Relaxed structures: amorphous SiO2/HfO2 with an oxide layer of 50% Sr and 50% Tc

Each slab has the added oxide between SiO2 below and HfO2 above. Learned potentials melted, quenched and relaxed it. DFT then relaxed only its middle, for up to 12 steps.

A slab (Hf24O114Si24Sr4Tc4), relaxed in r2SCAN:
170
Lattice="10.5 0 0 0 10.5 0 0 0 31" pbc="T T F"
O 3.533 9.895 5.319
O 1.272 0.677 5.408
O 3.287 2.171 5.375
O 3.229 7.18 5.669
O 9.991 2.781 5.762
Si 2.821 0.724 5.922
O 2.45 4.68 5.886
O 9.232 0.253 6.111
O 5.011 3.895 6.063
Si 0.002 1.269 6.169
O 7.404 2.807 6.219
Si 3.462 3.5 6.282
Si 3.416 8.642 6.35
Si 2.376 6.126 6.58
Si 8.826 3.444 6.69
O 0.836 6.633 6.742
O 8.62 5.064 6.789
Si 6.089 3.212 7.066
O 1.993 8.897 7.146
O 7.237 9.408 7.237
O 4.726 8.61 7.283
Si 8.752 9.887 7.411
O 3.221 0.674 7.529
O 6.768 6.92 7.483
O 9.786 8.64 7.583
O 0.48 1.343 7.729
Si 0.744 7.982 7.672
O 5.498 1.942 7.888
O 3.233 3.182 7.881
Si 7.53 5.58 7.905
Si 6.188 8.374 7.901
O 6.457 4.384 8.118
O 3.021 6.167 8.095
O 9.069 2.975 8.232
Si 3.953 1.817 8.43
O 8.807 0.345 8.73
Si 9.789 1.639 8.789
O 1.119 7.601 9.207
O 8.289 5.896 9.309
Si 2.506 6.785 9.519
O 6.082 8.517 9.514
O 3.896 1.486 9.977
O 3.625 7.786 10.124
O 10.077 1.735 10.367
O 2.199 5.594 10.535
Si 4.992 8.391 10.712
Si 8.615 5.551 10.844
O 7.39 1.624 11.134
O 10.166 5.269 11.097
O 7.749 4.254 11.28
Si 3.746 0.662 11.376
Si 8.931 1.029 11.381
O 4.753 9.855 11.394
O 2.289 0.35 11.818
Si 1.139 5.529 11.794
O 8.129 6.753 11.844
O 9.225 10.076 11.765
O 5.546 7.425 11.903
Si 7.705 2.904 12.123
O 4.44 1.705 12.491
O 9.112 2.216 12.62
Sr 0.98 2.041 12.75
O 1.604 4.325 12.736
O 1.175 6.882 12.656
Si 6.862 7.12 12.837
Sr 9.842 8.354 13.175
O 6.881 3.138 13.476
O 7.29 8.352 13.725
Si 4.135 2.492 13.847
O 6.503 5.804 13.759
O 4.58 4.081 13.86
Si 6.152 4.34 14.281
Sr 2.678 5.956 14.391
Sr 5.487 9.846 14.41
O 2.625 2.469 14.477
O 9.356 5.891 14.544
O 0.144 0.082 14.564
O 4.82 1.753 15.127
O 4.158 7.929 15.19
O 1.168 8.177 15.358
O 2.676 0.116 15.719
Tc 1.117 9.848 15.791
O 6.416 4.069 15.854
O 1.002 4.789 15.874
Tc 9.867 5.206 16.011
O 8.909 3.707 16.347
Tc 3.262 2.331 16.376
O 3.621 3.956 16.412
O 5.29 9.836 16.733
O 3.149 6.375 16.999
Tc 4.103 7.788 16.962
O 1.663 2.189 17.086
Si 7.377 3.65 17.117
O 9.663 6.34 17.218
O 0.375 10.076 17.269
O 4.251 1.732 17.634
O 5.591 7.334 17.576
O 7.225 2.181 17.811
O 2.966 8.88 17.851
Hf 5.904 0.354 18.229
O 7.439 4.844 18.158
O 7.283 9.591 18.667
O 10.21 2.625 19.249
Hf 1.598 2.186 19.284
O 3.03 3.545 19.498
O 4.436 10.448 19.612
Hf 8.322 5.598 19.809
Hf 8.398 1.903 19.903
O 10.34 5.216 19.873
O 3.957 7.44 19.882
O 9.351 7.43 19.899
O 9.283 0.046 20.014
O 1.657 0.344 19.999
Hf 2.91 9.093 19.991
O 6.582 1.23 20.343
Hf 7.995 8.844 20.352
O 6.871 6.872 20.451
O 8.217 3.754 20.617
O 1.249 8.623 21.096
O 1.415 2.634 21.286
Hf 10.261 3.842 21.407
Hf 3.094 3.918 21.409
Hf 0.235 6.858 21.377
Hf 5.171 7.323 21.413
Hf 0.134 -0.001 21.46
Hf 5.196 0.394 21.488
O 6.39 9.162 21.526
O 1.464 5.26 21.735
O 9.407 1.852 21.829
O 4.029 2.057 21.917
O 4.202 5.557 21.909
O 3.893 9.167 21.864
O 9.187 5.647 22.014
O 9.335 9.02 21.999
O 0.008 0.278 23.595
O 5.256 0.288 23.58
O 0.009 3.78 23.597
O 5.257 3.785 23.581
O 0.009 7.282 23.598
O 5.258 7.287 23.577
O 2.729 0.282 23.776
O 7.981 0.291 23.787
O 2.732 3.785 23.779
O 7.983 3.788 23.786
O 2.729 7.285 23.774
O 7.985 7.29 23.786
Hf 3.849 2.034 24.062
Hf 9.1 2.038 24.081
Hf 3.848 5.537 24.061
Hf 9.1 5.538 24.082
Hf 3.848 9.035 24.059
Hf 9.099 9.04 24.08
Hf 1.267 0.281 25.174
Hf 6.508 0.29 25.169
Hf 1.269 3.782 25.176
Hf 6.51 3.789 25.169
Hf 1.268 7.283 25.176
Hf 6.51 7.29 25.166
O 5.218 2.041 25.537
O 5.217 5.542 25.536
O 5.217 9.039 25.533
O 2.419 2.031 25.594
O 7.66 2.041 25.604
O 10.477 2.032 25.55
O 2.415 5.536 25.594
O 7.657 5.54 25.599
O 10.472 5.53 25.555
O 2.416 9.03 25.594
O 7.657 9.041 25.6
O 10.472 9.038 25.553

A slab (Hf24O114Si24Sr4Tc4), relaxed in r2SCAN:
170
Lattice="10.5 0 0 0 10.5 0 0 0 31" pbc="T T F"
O 6.418 1.572 5.413
O 6.151 4.342 5.439
O 4.098 6.416 5.414
O 1.29 6.825 5.459
O 8.534 3.008 5.586
O 9.166 7.465 5.559
O 7.341 9.453 5.72
O 0.769 2.7 5.985
Si 6.956 3.012 5.983
O 10.021 4.987 6.048
Si 5.498 5.743 6.047
O 6.619 6.899 5.99
O 4.811 10.078 5.978
Si 6.309 0.128 6.173
Si 10.364 6.546 6.189
Si 2.75 7.057 6.153
Si 7.791 7.989 6.273
O 2.642 0.963 6.443
Si 9.867 3.431 6.394
O 2.774 8.665 6.384
Si 3.431 10.082 6.807
Si 2.055 2.389 6.941
O 3.116 3.634 6.962
O 2.64 6.227 7.547
O 6.863 2.955 7.616
O 5.06 5.32 7.553
O 6.517 0.387 7.758
O 10.346 6.828 7.8
Si 3.524 4.917 7.906
O 8.091 8.083 7.881
O 9.66 3.035 7.968
O 3.594 10.123 8.414
O 1.585 2.335 8.5
Si 6.589 1.735 8.643
Si 9.029 7.041 8.72
O 8.13 5.674 8.894
Si 0.202 2.876 9.226
O 5.172 1.98 9.387
O 3.308 4.492 9.422
O 7.71 1.456 9.771
Si 3.988 9.646 9.912
O 0.065 4.279 10.082
O 5.83 4.721 10.133
O 9.555 7.64 10.106
O 5.5 9.133 10.13
Si 7.226 5.52 10.244
O 10.45 1.77 10.391
O 3.108 8.471 10.546
Si 4.325 4.559 10.656
O 6.936 7.018 10.769
O 3.724 0.466 10.912
Si 4.76 1.74 10.938
O 1.411 6.756 10.889
Si 7.527 0.767 11.226
O 8.098 4.526 11.181
Si 6.44 8.47 11.339
O 7.627 9.648 11.313
Si 10.489 7.383 11.426
O 4.174 3.154 11.491
Si 9.7 4.604 11.455
O 3.915 5.882 11.483
Si 2.834 7.144 11.495
O 6.077 1.288 11.762
Si 10.209 1.863 12.011
O 9.904 6.035 12.143
O 8.718 1.21 12.22
O 0.089 8.668 12.356
O 10.079 3.426 12.5
O 5.948 8.312 12.825
O 0.823 1.227 12.927
Sr 2.226 9.873 12.868
O 2.894 7.606 12.995
Sr 8.734 9.687 13.803
Sr 4.785 6.455 14.127
O 3.676 0.906 14.312
O 8.175 7.097 14.39
O 6.476 0.611 14.519
O 1.424 5.202 14.704
Sr 0.933 2.534 15.049
O 9.487 0.917 15.262
Tc 5.021 0.641 15.394
O 2.984 7.401 15.586
O 0.32 7.562 15.685
O 4.234 4.638 15.795
Tc 1.601 6.48 15.809
Tc 7.778 7.379 16.054
O 6.093 7.027 16.232
O 4.853 9.664 16.15
O 8.06 9.076 16.378
O 5.011 1.972 16.537
O 9.436 3.328 16.997
O 1.015 1.18 17.095
Hf 9.339 1.305 17.123
O 8.697 6.35 17.138
O 1.635 5.782 17.408
Hf 4.558 3.868 17.468
O 7.486 1.15 17.818
O 6.559 4.718 18.019
O 2.688 3.095 18.107
Hf 8.646 4.585 18.294
O 3.434 8.284 18.926
Hf 1.498 1.332 18.95
O 4.04 5.221 18.963
O 6.223 7.524 19.023
O 9.943 0.669 19.12
O 10.245 5.505 19.124
Hf 1.822 4.583 19.249
O 5.348 2.722 19.308
O 1.084 9.473 19.383
O 0.539 2.998 19.509
Hf 6.942 1.544 19.611
O 6.035 10.095 19.644
O 8.251 3.181 19.698
Hf 5.925 5.672 19.666
Tc 2.154 8.223 20.016
O 3.189 0.876 20.123
Si 6.661 8.632 20.084
O 7.923 5.799 20.248
O 1.714 6.555 20.167
O 8.255 8.693 20.356
O 2.618 3.942 20.902
Hf 9.674 6.387 20.905
Hf 9.71 10.069 20.875
Hf 9.702 2.736 21.043
Hf 4.32 3.086 21.029
Hf 4.478 10.181 21.045
O 8.307 1.06 21.132
O 5.559 4.615 21.395
O 0.197 8.213 21.401
O 5.71 8.413 21.412
O 0.445 1.16 21.478
O 5.488 1.317 21.516
O 10.436 4.66 21.541
O 2.887 8.754 21.474
O 4.352 2.986 23.136
O 9.602 2.986 23.139
O 4.352 6.488 23.136
O 9.602 6.487 23.139
O 4.353 9.986 23.136
O 9.602 9.984 23.138
O 1.629 2.983 23.338
O 6.881 2.985 23.334
O 1.63 6.483 23.337
O 6.881 6.484 23.333
O 1.63 9.983 23.335
O 6.88 9.986 23.333
Hf 0.519 1.231 23.623
Hf 5.769 1.236 23.62
Hf 0.518 4.732 23.624
Hf 5.769 4.736 23.619
Hf 0.518 8.232 23.624
Hf 5.768 8.235 23.619
Hf 3.105 2.982 24.723
Hf 8.354 2.984 24.724
Hf 3.106 6.482 24.723
Hf 8.355 6.484 24.724
Hf 3.106 9.981 24.723
Hf 8.354 9.984 24.723
O 1.96 1.232 25.149
O 4.402 1.234 25.093
O 7.209 1.235 25.145
O 9.651 1.233 25.096
O 4.401 4.735 25.092
O 7.209 4.736 25.147
O 9.65 4.736 25.097
O 1.962 8.232 25.148
O 4.402 8.235 25.095
O 7.21 8.235 25.145
O 9.651 8.235 25.098
O 1.96 4.733 25.151

A slab (Hf24O114Si24Sr4Tc4), relaxed in r2SCAN:
170
Lattice="10.5 0 0 0 10.5 0 0 0 31" pbc="T T F"
O 5.259 4.156 5.429
O 2.559 4.74 5.359
O 4.433 6.752 5.373
O 10.474 4.151 5.696
Si 4.066 5.213 5.807
O 2.59 8.597 5.806
O 5.955 1.586 5.914
O 5.133 9.379 5.869
O 7.864 3.404 6.107
O 10.284 9.016 6.084
Si 4.122 8.143 6.212
Si 6.244 3.152 6.293
Si 1.242 4.993 6.311
O 0.971 6.608 6.342
O 7.634 10.082 6.37
Si 6.064 0.06 6.527
Si 1.165 8.214 6.513
Si 9.262 3.897 6.771
Si 8.955 9.348 7.009
O 3.843 5.244 7.406
O 9.126 5.378 7.413
O 8.441 7.936 7.583
O 5.896 3.523 7.839
O 4.256 7.725 7.81
O 1.379 4.453 7.862
O 5.434 0.229 8.027
O 9.848 2.943 7.985
O 1.408 8.662 8.046
O 6.817 6.023 8.187
O 9.446 10.3 8.223
Si 8.358 6.497 8.263
Si 3.867 6.323 8.6
Si 6.134 4.733 8.9
Si 0.545 3.571 8.96
O 7.468 1.515 9.146
Si 8.547 0.3 9.448
Si 6.213 0.464 9.41
O 2.499 6.694 9.4
Si 1.875 8.203 9.474
O 4.842 5.503 9.589
O 8.825 6.59 9.817
O 7.287 9.765 9.815
O 1.351 2.522 9.921
O 10.487 4.684 10.009
O 6.87 4.151 10.22
O 0.529 8.378 10.34
O 2.976 9.109 10.265
O 5.146 0.819 10.527
O 9.572 0.618 10.597
Si 9.652 5.702 10.91
Si 1.687 2.465 11.578
O 3.247 1.931 11.836
Si 7.131 4.497 11.788
O 4.365 7.513 11.804
Si 3.293 8.716 11.807
O 8.676 4.897 11.901
Si 0.411 8.206 11.94
Si 4.478 0.916 11.987
O 10.38 6.673 12.035
Si 9.837 0.516 12.175
O 0.731 1.317 12.326
O 1.492 3.858 12.258
O 6.202 5.72 12.302
O 1.93 8.225 12.561
O 10.048 9.425 12.562
O 3.905 9.995 12.552
O 6.923 3.251 12.763
O 8.497 1.086 12.888
Si 5.071 6.639 12.95
O 5.712 1.074 13.053
Si 7.152 1.825 13.477
O 4.017 5.804 13.875
O 8.123 7.282 14.001
Sr 1.718 5.002 14.161
O 5.483 7.649 14.197
O 8.493 4.697 14.95
O 7.168 1.671 15.048
Tc 8.82 6.343 15.209
O 0.02 6.565 15.173
Sr 5.896 10.046 15.27
O 2.56 2.966 15.386
Tc 4.567 6.616 15.678
O 9.002 9.49 15.727
O 5.626 5.406 16.143
O 2.987 6.196 16.156
O 4.608 1.462 16.593
O 4.917 8.029 16.606
Tc 3.01 2.102 16.801
O 8.116 6.783 16.786
O 1.958 0.814 16.998
Sr 7.586 2.5 17.287
Tc 8.864 9.895 17.371
O 7.086 10.054 17.442
O 9.542 0.945 17.533
O 2.887 3.202 18.138
O 9.821 8.687 18.152
O 9.272 4.202 18.255
O 6.411 4.353 18.44
Hf 7.956 5.561 18.542
Sr 6.117 8.966 19.66
O 8.147 7.204 19.819
O 8.331 10.075 19.795
O 7.892 2.247 19.949
O 4.054 10.292 19.9
O 0.981 4.73 20.018
O 4.163 7.535 20.005
O 0.918 2.232 20.097
O 0.965 10.027 20.102
O 4.473 2.583 20.165
O 0.995 7.526 20.166
Hf 2.559 3.433 20.326
Hf 6.279 3.488 20.406
Hf 9.799 3.615 20.372
O 8.013 4.722 20.406
Hf 9.811 8.835 20.411
Hf 2.665 8.927 20.503
O 2.964 5.093 21.444
Hf 7.967 0.873 21.518
O 5.912 5.12 21.459
Hf 4.446 0.937 21.554
Hf 1.068 6.133 21.564
O 6.199 10.437 21.553
Hf 0.917 0.898 21.659
Hf 7.96 6.298 21.701
Hf 4.486 6.494 21.657
O 9.832 5.083 21.853
O 9.699 10.261 21.921
O 9.674 2.327 22.016
O 2.635 2.353 22.037
O 2.701 10.301 22.014
O 6.291 2.377 22.099
O 2.688 7.607 22.142
O 6.282 7.563 22.068
O 9.592 7.603 22.055
O 0.955 6.444 23.749
O 4.457 6.445 23.75
O 7.958 6.444 23.748
O 0.957 1.193 23.751
O 4.455 1.194 23.751
O 7.958 1.194 23.751
O 0.957 3.719 23.943
O 4.457 3.72 23.945
O 7.954 3.72 23.943
O 0.956 8.971 23.941
O 4.457 8.971 23.944
O 7.956 8.97 23.943
Hf 2.706 2.604 24.234
Hf 6.205 2.605 24.234
Hf 9.705 2.604 24.233
Hf 2.706 7.856 24.232
Hf 6.206 7.856 24.232
Hf 9.705 7.855 24.232
Hf 0.957 5.19 25.332
Hf 4.457 5.191 25.333
Hf 7.956 5.191 25.332
Hf 0.956 10.44 25.333
Hf 4.457 10.441 25.334
Hf 7.957 10.44 25.334
O 2.706 1.234 25.709
O 6.206 1.233 25.708
O 9.707 1.235 25.708
O 2.705 6.485 25.706
O 6.208 6.484 25.706
O 9.705 6.485 25.706
O 2.706 4.044 25.759
O 6.206 4.043 25.761
O 9.705 4.043 25.756
O 2.705 9.293 25.758
O 6.207 9.292 25.76
O 9.707 9.293 25.757

A slab (Hf24O114Si24Sr4Tc4), relaxed in r2SCAN:
170
Lattice="10.5 0 0 0 10.5 0 0 0 31" pbc="T T F"
O 8.712 0.802 5.376
O 3.571 0.845 5.543
O 0.924 1.578 5.491
O 3.072 6.178 5.532
O 9.361 3.34 5.618
O 2.744 3.464 5.632
O 8.337 8.736 5.818
O 6.132 10.405 5.774
O 0.664 5.128 5.939
Si 9.87 1.815 5.956
O 8.807 6.131 6.028
O 4.128 8.732 6.002
Si 2.43 1.911 6.06
Si 7.721 10.218 6.12
Si 2.249 4.91 6.18
Si 4.583 10.281 6.301
Si 9.651 4.77 6.362
Si 3.612 7.319 6.588
Si 8.448 7.494 6.858
O 4.711 6.505 7.466
O 9.931 1.533 7.559
O 7.008 7.413 7.552
O 2.352 7.602 7.598
O 2.51 1.845 7.687
O 7.852 10.403 7.732
O 2.392 4.998 7.805
O 4.439 0.126 7.904
O 9.295 4.494 7.935
O 9.434 7.773 8.136
O 7.606 2.42 8.228
O 6.715 4.896 8.316
Si 6.062 6.389 8.327
Si 8.604 1.15 8.413
Si 2.115 6.365 8.637
Si 3.667 1.329 8.706
Si 7.96 3.932 8.687
O 4.771 2.489 9.082
O 0.647 6.405 9.317
Si 9.889 7.355 9.583
O 9.061 0.945 9.934
O 5.767 6.623 9.896
O 2.885 0.832 10.014
O 2.983 6.387 10.019
O 8.322 3.913 10.252
O 8.727 6.544 10.364
O 10.139 8.672 10.482
Si 5.452 2.53 10.608
O 6.706 1.489 10.75
O 5.703 4.099 10.954
O 0.259 3.474 11.215
Si 5.674 5.709 11.243
Si 8.178 1.076 11.296
Si 3.098 1.084 11.604
Si 9.216 3.665 11.571
Si 2.864 6.249 11.636
O 4.489 1.89 11.732
Si 8.435 6.377 11.951
Si 9.667 9.044 11.997
O 8.469 10.151 12.033
O 4.388 6.105 12.114
O 8.642 2.308 12.246
O 2.1 4.933 12.194
O 6.877 6.197 12.194
O 3.045 10.106 12.238
O 2.072 2.087 12.303
O 2.178 7.525 12.398
Si 1.309 3.494 12.478
O 9.128 5.017 12.504
O 9.117 7.649 12.705
O 0.507 9.471 12.742
Si 2.063 9.073 13
O 0.67 3.641 13.919
O 10.493 1.058 14.084
Sr 0.639 5.946 14.471
O 2.355 9.149 14.554
O 6.168 5.658 15.271
Tc 0.473 1.675 15.563
O 2.084 2.273 15.687
O 7.641 8.294 15.705
O 10.425 8.343 15.681
O 5.877 2.982 15.846
O 5.336 9.975 15.784
O 2.172 6.786 16.047
O 9.129 5.983 16.147
O 9.766 2.624 16.344
Tc 5.68 4.55 16.43
Tc 9.004 7.668 16.452
Hf 2.013 8.882 16.495
O 0.522 0.272 16.677
O 3.98 4.75 16.897
O 3.813 8.205 17.308
Tc 4.923 9.851 17.396
O 3.111 10.484 17.351
O 6.565 4.755 17.905
Hf 2.811 6.345 17.886
O 5.508 0.941 18.031
Sr 3.048 2.45 17.986
O 6.108 8.72 18.038
O 9.015 8.075 18.123
O 1.367 7.888 18.208
Sr 9.008 1.088 18.35
O 1.645 4.872 18.525
O 4.198 6.213 19.521
O 9.725 2.922 19.746
O 7.095 2.79 19.81
O 4.59 3.065 19.757
O 7.277 10.117 19.831
Hf 0.24 8 19.876
O 4.646 9.922 19.88
O 10.067 9.882 19.867
O 9.899 6.172 19.96
O 6.902 6.485 19.97
Hf 6.045 4.611 20.083
Hf 0.608 4.277 20.175
Hf 6.029 8.371 20.208
Hf 5.853 1.149 20.259
O 1.93 2.489 20.263
O 2 7.804 20.829
Sr 2.654 10.152 21.273
Hf 8.543 2.82 21.422
Hf 3.398 3.137 21.408
O 2.161 4.832 21.422
Hf 8.455 6.393 21.425
Hf 3.387 6.488 21.385
Hf 8.677 10.014 21.435
O 7.411 4.611 21.564
O 7.461 8.274 21.611
O 7.297 1.156 21.741
O 4.481 1.366 21.798
O 4.748 4.752 21.78
O 4.732 7.978 21.792
O 9.915 8.142 21.834
O 9.856 1.179 21.935
O 9.918 4.542 21.893
O 3.473 2.918 23.524
O 8.727 2.937 23.524
O 3.478 6.407 23.53
O 8.73 6.436 23.522
O 3.472 9.931 23.533
O 8.725 9.925 23.532
O 0.75 2.929 23.726
O 6.002 2.927 23.712
O 0.757 6.43 23.722
O 6.003 6.424 23.713
O 0.751 9.927 23.738
O 5.997 9.928 23.727
Hf 4.881 1.179 24.014
Hf 10.138 1.179 24.016
Hf 4.882 4.674 24.008
Hf 10.137 4.682 24.009
Hf 4.889 8.173 24.011
Hf 10.137 8.177 24.021
Hf 2.221 2.925 25.113
Hf 7.466 2.932 25.104
Hf 2.221 6.421 25.115
Hf 7.471 6.427 25.104
Hf 2.222 9.925 25.121
Hf 7.469 9.929 25.112
O 1.071 1.18 25.546
O 3.512 1.178 25.49
O 6.319 1.185 25.537
O 8.757 1.186 25.478
O 1.068 4.68 25.542
O 3.511 4.665 25.484
O 6.316 4.678 25.533
O 8.758 4.686 25.475
O 3.513 8.169 25.478
O 6.322 8.175 25.536
O 8.761 8.178 25.488
O 1.073 8.172 25.551

A slab (Hf24O114Si24Sr4Tc4), relaxed in r2SCAN:
170
Lattice="10.5 0 0 0 10.5 0 0 0 31" pbc="T T F"
O 4.519 5.859 5.311
O 4.384 8.617 5.413
O 6.736 7.377 5.45
O 4.951 3.143 5.646
O 5.227 0.574 5.848
O 8.844 5.83 5.789
Si 5.155 7.275 5.834
O 8.979 3.137 5.988
O 2.621 10.382 6.1
O 0.638 4.596 6.245
Si 4.517 4.554 6.303
Si 4.161 9.939 6.32
Si 8.043 7.101 6.385
O 9.036 8.365 6.447
O 8.569 0.456 6.494
Si 9.541 4.578 6.504
O 1.422 2.11 6.555
Si 5.426 1.963 6.663
Si 8.461 1.982 7.01
O 3.075 4.313 6.996
Si 1.598 0.597 7.136
Si 1.624 3.633 7.11
O 6.899 2.22 7.229
Si 9.264 9.726 7.284
O 0.322 10.137 7.328
O 5.689 4.797 7.409
O 5.017 7.252 7.461
O 7.51 6.721 7.883
O 4.508 1.939 8.017
O 4.37 9.854 7.959
O 9.303 4.631 8.138
Si 6.006 6.187 8.182
O 9.339 2.092 8.391
O 2.257 0.732 8.614
O 1.1 3.578 8.663
Si 3.866 0.668 8.8
O 8.564 9.489 8.751
Si 10.008 3.449 9.023
O 5.749 6.027 9.748
O 4.396 0.637 10.302
Si 8.269 9.02 10.261
O 9.865 3.742 10.6
O 6.92 8.172 10.646
O 4.26 7.983 10.721
O 9.536 8.102 10.665
Si 5.659 7.17 10.882
O 8.124 10.423 11.063
O 1.639 8.204 11.223
Si 0.184 7.637 11.692
O 0.186 6.024 11.828
Si 3.132 8.352 11.826
Si 4.377 0.656 11.918
O 1.674 3.816 11.896
Si 0.131 4.368 11.914
O 5.569 6.406 12.316
Si 7.54 0.532 12.438
O 3.746 2.079 12.355
O 3.485 9.854 12.355
O 5.91 0.476 12.474
O 8.116 2.048 12.625
Si 2.803 3.271 12.935
O 3.233 7.28 13.063
O 10.336 8.418 13.082
O 9.897 3.919 13.269
O 3.706 4.599 13.305
Si 4.367 6.101 13.43
O 8.214 10.069 13.597
O 7.648 5.09 13.706
Tc 7.918 3.417 13.951
Si 9.734 9.613 14.009
O 0.225 0.36 14.15
O 1.971 2.62 14.185
O 6.344 2.89 14.245
O 4.904 6.474 14.872
O 2.723 0.166 15.026
Si 1.511 1.159 14.951
Sr 7.188 7.092 15.294
O 9.414 8.697 15.373
O 8.651 3.151 15.468
Sr 3.506 8.548 15.626
O 1.446 6.706 15.749
Sr 0.459 4.082 15.816
O 6.001 9.135 15.938
O 0.823 1.767 16.272
O 9.386 6.296 16.252
Tc 0.19 7.677 16.398
O 1.034 9.17 16.627
O 5.303 1.129 16.688
O 4.516 3.952 16.722
O 7.99 0.372 16.928
O 7.075 5.202 16.977
Tc 6.356 10.396 17.085
Tc 5.847 4.186 17.703
Sr 10.465 0.501 18.042
O 3.432 8.6 17.963
O 6.726 2.773 18.102
O 7.411 7.48 18.143
O 10.372 7.52 18.155
O 10.259 4.387 18.253
Hf 8.793 6.005 18.295
O 6.066 9.873 18.72
O 5.459 4.834 19.266
O 1.095 1.962 19.759
O 8.274 4.628 19.822
Hf 3.191 8.47 19.802
O 1.377 9.755 19.82
O 8.833 9.645 19.904
O 8.588 1.996 20.004
Hf 10.18 3.325 19.986
Hf 7.049 8.39 20.004
O 5.244 2.078 20.106
O 8.864 7.072 20.098
O 1.604 7.152 20.093
O 5.111 7.536 20.123
Hf 6.837 3.136 20.427
Hf 10.45 8.495 20.517
O 3.57 10.087 20.972
O 3.41 4.887 21.21
O 0.001 4.773 21.323
O 6.735 10.037 21.319
Hf 1.589 0.819 21.391
Hf 8.63 0.562 21.542
Hf 4.994 6.041 21.524
Hf 5.007 0.798 21.559
Hf 8.535 5.8 21.626
Hf 1.768 5.879 21.618
O 6.655 4.722 21.725
O 7.024 7.261 21.883
O 10.407 9.99 21.881
O 10.316 2.019 21.997
O 3.254 1.857 22.091
O 6.978 1.989 22.076
O 10.345 7.203 22.096
O 3.347 7.285 22.067
O 1.613 0.824 23.692
O 5.105 0.822 23.693
O 8.6 0.822 23.694
O 1.609 6.08 23.667
O 5.102 6.075 23.671
O 8.601 6.077 23.668
O 5.105 3.348 23.887
O 8.605 3.348 23.882
O 1.609 3.35 23.877
O 1.612 8.607 23.865
O 5.114 8.605 23.868
O 8.609 8.605 23.866
Hf 3.361 7.488 24.147
Hf 6.86 7.487 24.149
Hf 10.36 7.49 24.145
Hf 3.357 2.233 24.179
Hf 6.854 2.234 24.18
Hf 10.358 2.236 24.174
Hf 1.608 4.829 25.256
Hf 5.105 4.829 25.263
Hf 8.607 4.828 25.258
Hf 1.612 10.066 25.269
Hf 5.112 10.066 25.272
Hf 8.61 10.066 25.271
O 10.359 0.862 25.644
O 3.354 6.12 25.624
O 6.854 6.121 25.625
O 10.356 6.12 25.617
O 3.359 0.86 25.653
O 6.854 0.862 25.654
O 3.353 3.678 25.699
O 6.857 3.681 25.697
O 10.359 3.681 25.692
O 3.363 8.916 25.683
O 6.864 8.917 25.688
O 10.361 8.918 25.683
